Relaxed structures: P4/nmm LaOCl(001) on R3m GeTe(11-20)

6 cells of LaOCl(001) on 4 of GeTe(11-20), with [110] along [2-201]; the film is strained by +4.7% and −1.7% in the plane and −1.4% along its normal. The learned potential PET-MAD placed the film on the substrate, for up to three pairs of terminations. DFT then relaxed up to 6 Å on each side of the interface, with the rest of the substrate held and the rest of the film rigid, and the same atoms of each slab alone.

The interface (36 Cl, 44 Ge, 36 La, 36 O and 44 Te atoms), relaxed in r2SCAN+rVV10:
196
Lattice="0.281 6.0019 0 -17.278 0 0 0 0 56" pbc="T T F"
Te -13.173 2.761 6.624
Te -8.854 2.761 6.624
Te -4.534 2.761 6.624
Te -0.215 2.761 6.624
Ge -13.258 0.068 6.893
Ge -8.939 0.068 6.893
Ge -4.619 0.068 6.893
Ge -0.3 0.068 6.893
Ge -15.198 2.937 8.504
Ge -10.879 2.937 8.504
Ge -6.559 2.937 8.504
Ge -2.24 2.937 8.504
Te -15.194 5.783 8.697
Te -10.875 5.783 8.697
Te -6.555 5.783 8.697
Te -2.236 5.783 8.697
Te -13.136 2.795 10.891
Te -8.817 2.795 10.891
Te -4.497 2.795 10.891
Te -0.178 2.795 10.891
Ge -13.045 0.078 10.97
Ge -8.726 0.078 10.97
Ge -4.406 0.078 10.97
Ge -0.087 0.078 10.97
Ge -14.996 2.988 12.954
Ge -10.677 2.988 12.954
Ge -6.358 2.988 12.954
Ge -2.038 2.988 12.954
Te -15.145 5.795 12.954
Te -10.825 5.795 12.954
Te -6.506 5.795 12.954
Te -2.186 5.795 12.954
Te -13.126 2.794 15.042
Te -8.806 2.794 15.042
Te -4.487 2.794 15.042
Te -0.167 2.794 15.042
Ge -12.696 5.989 15.042
Ge -8.377 5.989 15.042
Ge -4.057 5.989 15.042
Ge 0.262 5.989 15.042
Ge -14.996 2.988 17.131
Ge -10.677 2.988 17.131
Ge -6.358 2.988 17.131
Ge -2.038 2.988 17.131
Te -15.145 5.795 17.131
Te -10.825 5.795 17.131
Te -6.506 5.795 17.131
Te -2.186 5.795 17.131
Te -13.126 2.794 19.219
Te -8.806 2.794 19.219
Te -4.487 2.794 19.219
Te -0.167 2.794 19.219
Ge -12.696 5.989 19.219
Ge -8.377 5.989 19.219
Ge -4.057 5.989 19.219
Ge 0.262 5.989 19.219
Ge -14.996 2.988 21.307
Ge -10.677 2.988 21.307
Ge -6.358 2.988 21.307
Ge -2.038 2.988 21.307
Te -15.145 5.795 21.307
Te -10.825 5.795 21.307
Te -6.506 5.795 21.307
Te -2.186 5.795 21.307
Ge -13.055 0.075 23.295
Ge -8.75 0.073 23.288
Ge -4.431 0.068 23.267
Ge -0.094 0.073 23.279
Te -0.164 2.781 23.345
Te -13.16 2.788 23.412
Te -8.856 2.788 23.42
Te -4.51 2.774 23.352
Te -15.231 5.782 25.549
Te -10.892 5.816 25.541
Te -6.564 5.796 25.533
Te -2.257 5.758 25.523
Ge -6.572 2.943 25.645
Ge -2.28 2.914 25.552
Ge -15.228 2.928 25.71
Ge -10.85 2.966 25.738
Ge -4.612 0.115 27.349
Ge -13.293 0.087 27.374
Ge -8.939 0.109 27.364
Ge -0.339 0.094 27.367
Te -4.474 2.76 27.419
Te -0.351 2.741 27.467
Te -8.772 2.778 27.606
Te -13.266 2.752 27.654
Cl -2.513 0.049 30.549
Cl -14.048 0.019 30.615
Cl -8.228 0.026 30.597
Cl -16.683 3.102 30.741
Cl -11.005 3.077 30.666
Cl -5.293 3.078 30.758
La -16.889 0.047 32.006
La -11.14 0.048 32.007
La -5.383 0.051 32.011
La -13.871 3.06 31.98
La -8.124 3.055 31.991
La -2.357 3.058 31.995
O -15.38 1.546 33.187
O -12.508 1.55 33.178
O -9.629 1.547 33.171
O -6.759 1.548 33.194
O -3.861 1.549 33.177
O -0.994 1.554 33.174
O -15.237 4.562 33.203
O -12.366 4.56 33.182
O -9.487 4.557 33.185
O -6.617 4.566 33.201
O -3.72 4.559 33.187
O -0.855 4.563 33.178
La -14.017 0.055 34.379
La -8.261 0.055 34.382
La -2.497 0.056 34.377
La -16.75 3.054 34.357
La -11 3.051 34.36
La -5.242 3.053 34.359
Cl -16.897 0.053 35.689
Cl -11.138 0.053 35.689
Cl -5.378 0.053 35.689
Cl -13.877 3.054 35.689
Cl -8.118 3.054 35.689
Cl -2.358 3.054 35.689
Cl -14.018 0.056 37.473
Cl -8.259 0.056 37.473
Cl -2.5 0.056 37.473
Cl -16.758 3.057 37.473
Cl -10.998 3.057 37.473
Cl -5.239 3.057 37.473
La -16.898 0.056 38.793
La -11.139 0.056 38.793
La -5.38 0.056 38.793
La -13.878 3.057 38.793
La -8.119 3.057 38.793
La -2.36 3.057 38.793
O -15.389 1.556 39.971
O -12.51 1.555 39.988
O -9.63 1.556 39.971
O -6.75 1.555 39.988
O -3.871 1.556 39.971
O -0.991 1.555 39.988
O -15.249 4.556 39.988
O -12.369 4.558 39.971
O -9.49 4.556 39.988
O -6.61 4.558 39.971
O -3.73 4.556 39.988
O -0.851 4.558 39.971
La -14.018 0.057 41.165
La -8.259 0.057 41.165
La -2.5 0.057 41.165
La -16.757 3.058 41.165
La -10.998 3.058 41.165
La -5.239 3.058 41.165
Cl -16.897 0.053 42.486
Cl -11.138 0.053 42.486
Cl -5.378 0.053 42.486
Cl -13.877 3.054 42.486
Cl -8.118 3.054 42.486
Cl -2.358 3.054 42.486
Cl -14.018 0.056 44.269
Cl -8.259 0.056 44.269
Cl -2.5 0.056 44.269
Cl -16.758 3.057 44.269
Cl -10.998 3.057 44.269
Cl -5.239 3.057 44.269
La -16.895 0.059 45.61
La -11.136 0.059 45.61
La -5.377 0.059 45.61
La -13.875 3.06 45.61
La -8.116 3.06 45.61
La -2.357 3.06 45.61
O -15.384 1.558 46.784
O -12.503 1.557 46.796
O -9.625 1.558 46.784
O -6.744 1.557 46.796
O -3.865 1.558 46.784
O -0.984 1.557 46.796
O -15.242 4.558 46.796
O -12.364 4.559 46.784
O -9.483 4.558 46.796
O -6.605 4.559 46.784
O -3.723 4.558 46.796
O -0.845 4.559 46.784
La -14.015 0.059 47.976
La -8.256 0.059 47.976
La -2.497 0.059 47.976
La -16.754 3.06 47.976
La -10.995 3.06 47.976
La -5.236 3.06 47.976
Cl -16.896 0.056 49.375
Cl -11.136 0.056 49.375
Cl -5.377 0.056 49.375
Cl -13.876 3.057 49.375
Cl -8.116 3.057 49.375
Cl -2.357 3.057 49.375

The strained slab of P4/nmm LaOCl(001) alone (36 Cl, 36 La and 36 O atoms), relaxed in r2SCAN+rVV10:
108
Lattice="0.281 6.0019 0 -17.278 0 0 0 0 32" pbc="T T F"
Cl -14.019 0.047 6.631
Cl -8.261 0.042 6.631
Cl -2.501 0.046 6.63
Cl -16.759 3.048 6.63
Cl -11 3.047 6.631
Cl -5.24 3.045 6.631
La -16.899 0.051 8.013
La -11.14 0.051 8.013
La -5.38 0.052 8.013
La -13.879 3.052 8.013
La -8.119 3.054 8.013
La -2.36 3.053 8.013
O -15.389 1.55 9.199
O -12.51 1.55 9.203
O -9.63 1.55 9.199
O -3.871 1.55 9.199
O -6.75 1.55 9.203
O -0.991 1.55 9.203
O -15.249 4.551 9.203
O -12.369 4.551 9.199
O -9.489 4.551 9.203
O -6.61 4.551 9.199
O -3.73 4.551 9.203
O -0.85 4.551 9.199
La -14.02 0.05 10.387
La -8.26 0.051 10.388
La -2.501 0.05 10.388
La -16.759 3.051 10.387
La -10.999 3.051 10.388
La -5.24 3.052 10.387
Cl -16.9 0.047 11.712
Cl -11.141 0.047 11.712
Cl -5.381 0.047 11.712
Cl -13.88 3.048 11.712
Cl -8.12 3.048 11.712
Cl -2.361 3.048 11.712
Cl -14.021 0.05 13.496
Cl -8.262 0.05 13.496
Cl -2.503 0.05 13.496
Cl -16.761 3.051 13.496
Cl -11.001 3.051 13.496
Cl -5.242 3.051 13.496
La -16.901 0.051 14.816
La -11.142 0.051 14.816
La -5.383 0.051 14.816
La -13.881 3.051 14.816
La -8.122 3.051 14.816
La -2.362 3.051 14.816
O -12.513 1.55 16.011
O -6.753 1.55 16.011
O -0.994 1.55 16.011
O -15.392 1.551 15.993
O -9.633 1.551 15.993
O -3.874 1.551 15.993
O -15.252 4.551 16.011
O -12.372 4.552 15.993
O -9.492 4.551 16.011
O -6.613 4.552 15.993
O -3.733 4.551 16.011
O -0.853 4.552 15.993
La -14.021 0.051 17.188
La -8.262 0.051 17.188
La -2.502 0.051 17.188
La -16.76 3.052 17.188
La -11.001 3.052 17.188
La -5.242 3.052 17.188
Cl -16.9 0.047 18.508
Cl -11.141 0.047 18.508
Cl -5.381 0.047 18.508
Cl -13.88 3.048 18.508
Cl -8.12 3.048 18.508
Cl -2.361 3.048 18.508
Cl -14.021 0.05 20.292
Cl -8.262 0.05 20.292
Cl -2.503 0.05 20.292
Cl -16.761 3.051 20.292
Cl -11.001 3.051 20.292
Cl -5.242 3.051 20.292
La -16.898 0.053 21.633
La -11.139 0.053 21.633
La -5.379 0.053 21.633
La -13.878 3.054 21.633
La -8.119 3.054 21.633
La -2.359 3.054 21.633
O -15.387 1.552 22.807
O -12.506 1.552 22.819
O -9.628 1.552 22.807
O -6.746 1.552 22.819
O -3.868 1.552 22.807
O -0.987 1.552 22.819
O -15.245 4.553 22.819
O -12.367 4.553 22.807
O -9.486 4.553 22.819
O -6.607 4.553 22.807
O -3.726 4.553 22.819
O -0.848 4.553 22.807
La -14.018 0.053 23.998
La -8.259 0.053 23.998
La -2.499 0.053 23.998
La -16.757 3.054 23.998
La -10.998 3.054 23.998
La -5.239 3.054 23.998
Cl -16.899 0.05 25.398
Cl -11.139 0.05 25.398
Cl -5.38 0.05 25.398
Cl -13.879 3.051 25.398
Cl -8.119 3.051 25.398
Cl -2.36 3.051 25.398
